Relaxed structures from a DFT study of one Rh atom on free-standing monolayer 1H-MoTe2 with one Mo vacancy

They can include metastable forms and reference structures, such as a clean host or a free molecule. Learned potentials proposed many of the starting structures, and made any amorphous part.

A slab (Mo20RhTe42, net moment 3 μB), relaxed in r2SCAN+rVV10:
63
Lattice="15.928 3.0653 0 -10.6187 12.2614 0 0 0 18" pbc="T T F"
Te -1.762 5.141 6.728
Te 1.76 5.146 6.73
Te -7.054 8.166 6.737
Te -5.289 11.218 6.718
Te 1.748 11.238 6.735
Te -0.032 14.277 6.717
Te 3.515 2.039 6.777
Te 7.054 2.035 6.758
Te 5.296 5.11 6.756
Te 8.854 5.096 6.764
Te 12.406 5.099 6.783
Te -3.547 8.18 6.768
Te -0.002 8.172 6.764
Te 3.543 8.195 6.757
Te 7.085 8.18 6.762
Te 10.634 8.162 6.754
Te -1.764 11.241 6.766
Te 5.31 11.254 6.755
Te -8.914 11.28 7.031
Te 3.604 14.35 7.037
Te -0.002 1.926 7.071
Mo 8.838 3.029 8.547
Mo 7.073 6.126 8.544
Mo 3.524 6.157 8.548
Mo 8.879 9.196 8.548
Mo 5.291 3.07 8.558
Mo 12.219 3.056 8.586
Mo -1.835 3.202 8.593
Mo 1.833 3.198 8.591
Mo -3.527 6.137 8.553
Mo -0.002 6.124 8.567
Mo 10.625 6.128 8.56
Mo -5.327 9.212 8.564
Mo -1.769 9.197 8.552
Mo 1.758 9.208 8.552
Mo 5.314 9.217 8.557
Mo 3.496 12.138 8.584
Mo 7.122 12.137 8.582
Mo -3.548 12.24 8.551
Mo -6.92 12.262 8.587
Mo 0.015 12.274 8.564
Te 7.054 2.038 10.343
Te 5.303 5.12 10.341
Te 8.84 5.096 10.333
Te -3.541 8.182 10.345
Te -0.006 8.179 10.35
Te 3.547 8.195 10.344
Te 7.089 8.169 10.334
Te -1.766 11.235 10.345
Te 3.541 2.053 10.376
Te -0.003 2.282 10.415
Te 12.379 5.109 10.373
Te -1.786 5.192 10.416
Te 1.787 5.195 10.408
Te -7.03 8.124 10.394
Te 10.631 8.162 10.351
Te -8.637 11.128 10.398
Te -5.235 11.214 10.418
Te 1.721 11.196 10.402
Te 5.312 11.228 10.388
Te 3.323 14.19 10.401
Te -0.088 14.276 10.416
Rh 5.307 15.319 11.283

A slab (Mo20RhTe42, net moment 1 μB), relaxed in r2SCAN+rVV10:
63
Lattice="15.928 3.0653 0 -10.6187 12.2614 0 0 0 18" pbc="T T F"
Te 3.198 14.075 6.559
Te 1.651 11.091 6.797
Te -0.16 14.236 6.805
Te -1.75 5.097 6.947
Te 12.432 5.135 6.904
Te -7.038 8.147 6.932
Te -1.831 11.175 6.933
Te 5.389 11.223 6.911
Te 7.003 2.004 6.976
Te 1.763 5.081 7.001
Te 5.291 5.075 7.006
Te 8.841 5.078 6.95
Te -3.563 8.136 6.991
Te -0.027 8.09 6.972
Te 3.544 8.148 6.955
Te 7.091 8.15 6.969
Te 10.625 8.14 6.961
Te -5.339 11.198 6.983
Te 3.505 2.006 7.056
Te 0.036 1.891 7.291
Te -8.958 11.308 7.312
Mo 12.193 3.011 8.549
Mo 3.408 12.067 8.545
Mo 8.814 3.006 8.727
Mo 10.634 6.077 8.734
Mo 1.741 9.162 8.73
Mo 5.311 9.194 8.739
Mo -0.013 12.222 8.662
Mo 5.289 3.032 8.818
Mo -1.796 3.157 8.803
Mo -3.526 6.084 8.769
Mo -0.012 6.076 8.805
Mo 3.527 6.14 8.787
Mo 7.091 6.107 8.763
Mo -5.338 9.171 8.798
Mo -1.773 9.156 8.756
Mo 8.876 9.183 8.76
Mo 7.199 12.138 8.803
Mo -3.551 12.213 8.767
Mo 1.842 3.143 8.883
Mo -6.951 12.246 8.879
Te 3.968 14.515 9.395
Te 12.412 4.96 10.485
Te 8.865 5.056 10.532
Te 10.629 8.096 10.547
Te 3.541 8.211 10.547
Te 7.076 8.17 10.541
Te -1.731 11.215 10.522
Te 1.751 11.244 10.487
Te 5.232 11.301 10.477
Te 0.013 14.246 10.477
Te 7.096 2.004 10.569
Te -1.797 5.133 10.642
Te 5.321 5.114 10.572
Te -3.533 8.138 10.559
Te -0.001 8.163 10.561
Te 8.903 11.146 10.644
Te -5.207 11.179 10.649
Te 3.566 2.034 10.671
Te 0 2.286 10.741
Te 1.795 5.189 10.652
Te -8.598 11.067 10.741
Rh 5.204 15.223 11.441

A slab (Mo20RhTe42, net moment 3 μB), relaxed in r2SCAN+rVV10:
63
Lattice="15.928 3.0653 0 -10.6187 12.2614 0 0 0 18" pbc="T T F"
Te -0.048 14.284 7.148
Te 3.523 2.03 7.216
Te 7.055 2.045 7.194
Te -1.768 5.146 7.156
Te 1.753 5.136 7.153
Te 5.285 5.109 7.211
Te 8.831 5.097 7.222
Te 12.356 5.126 7.197
Te -7.054 8.158 7.206
Te -3.53 8.175 7.192
Te 0.001 8.175 7.217
Te 3.538 8.185 7.217
Te 7.078 8.17 7.199
Te 10.627 8.179 7.21
Te -8.754 11.186 7.181
Te -5.272 11.222 7.184
Te -1.764 11.247 7.221
Te 1.754 11.246 7.17
Te 5.308 11.241 7.201
Te 3.553 14.362 7.342
Te -0.031 1.946 7.376
Mo 8.832 3.02 9
Mo 5.299 3.06 9
Mo 12.203 3.087 9
Mo -1.87 3.192 9
Mo 1.804 3.178 9
Mo 0.003 6.107 9
Mo 3.499 6.128 9
Mo 7.054 6.136 9
Mo 10.606 6.14 9
Mo -3.513 6.151 9
Mo -5.285 9.198 9
Mo -1.78 9.192 9
Mo 1.764 9.231 9
Mo 5.325 9.204 9
Mo 8.849 9.189 9
Rh -10.411 12.056 9
Mo -7.023 12.215 9
Mo 3.5 12.195 9
Mo 7.099 12.241 9
Mo -3.553 12.273 9
Mo 0.026 12.283 9
Te -0.031 1.946 10.624
Te 3.553 14.362 10.657
Te 3.522 2.03 10.784
Te 7.055 2.045 10.806
Te -1.768 5.146 10.844
Te 1.753 5.136 10.847
Te 5.285 5.109 10.789
Te 8.831 5.097 10.778
Te 12.356 5.125 10.803
Te -7.054 8.158 10.794
Te -3.53 8.175 10.807
Te 0.001 8.175 10.783
Te 3.538 8.185 10.783
Te 7.078 8.17 10.801
Te 10.627 8.179 10.79
Te -8.754 11.186 10.819
Te -5.272 11.222 10.816
Te -1.764 11.247 10.779
Te 1.754 11.246 10.83
Te 5.308 11.241 10.799
Te -0.048 14.285 10.852
